Relaxed point defects in CuInZn2Se4 (I-42m)

Each is one defect in a periodic cell, named by the atoms that it adds and removes. Nearby atoms may have rearranged, and its site needn't be the most stable one. Unless it was free, the lattice is the bulk crystal's, which may come from another functional.

One Se vacancy (Cu8In8Se31Zn16), relaxed in HSE06:
63
Lattice="-11.5287 0 0 -11.5287 -11.5287 0 5.7644 5.7644 11.5606" pbc="T T T"
Cu -17.348 -5.823 0.016
In -9.234 -8.85 0.514
Se -7.228 -7.209 1.432
Se -12.904 -7.147 1.433
Se -7.112 -1.414 1.444
Se -15.933 -10.157 1.471
Se -15.921 -4.428 1.461
Se -10.152 -4.438 1.481
Se -12.914 -1.39 1.489
Zn -11.297 -8.634 2.62
Zn -17.329 -8.608 2.822
Zn -11.539 -2.95 2.848
Zn -14.409 -5.803 2.883
Zn -8.559 -5.779 2.887
Zn -5.719 -2.915 2.888
Zn -2.867 0.055 2.885
Zn -8.353 -0.35 3.198
Se -1.35 1.556 4.142
Se -15.795 -7.303 4.28
Se -9.994 -7.273 4.261
Se -13.045 -4.282 4.282
Se -7.256 -4.237 4.316
Se -10.085 -1.556 4.321
Se -4.234 -1.484 4.277
Se -7.266 1.49 4.305
Cu -14.324 -8.672 5.695
In -17.273 -5.77 5.774
In -11.527 -5.792 5.761
Cu -14.415 -2.888 5.77
Cu -8.685 -2.919 5.824
In -5.725 -0.003 5.81
In -0.033 0.034 5.788
Cu 2.855 2.874 5.779
Se -7.278 -7.271 7.242
Se -7.278 -1.506 7.247
Se -4.202 1.512 7.238
Se -13.051 -7.261 7.259
Se -15.785 -4.262 7.258
Se -10.108 -4.254 7.305
Se -1.522 -1.503 7.254
Se 1.49 1.509 7.271
Zn -8.684 -5.768 8.639
Zn -5.759 2.867 8.623
Zn -14.357 -5.696 8.71
Zn -5.724 -2.833 8.663
Zn -8.666 -0.019 8.666
Zn -2.905 -0.048 8.713
Zn -0.026 2.895 8.671
Zn -11.679 -2.925 8.788
Se -7.168 -4.358 10.025
Se -7.16 1.393 10.045
Se -4.36 4.36 10.042
Se -10.184 -1.391 10.065
Se -4.379 -1.416 10.109
Se -1.379 1.366 10.077
Se 1.341 4.41 10.081
Se -13.132 -4.282 10.266
Cu 5.465 5.475 11.258
Cu -11.591 -5.677 11.491
In -8.679 -2.884 11.546
Cu -5.777 -0.009 11.49
In 2.851 2.879 11.538
In -2.911 2.83 11.559
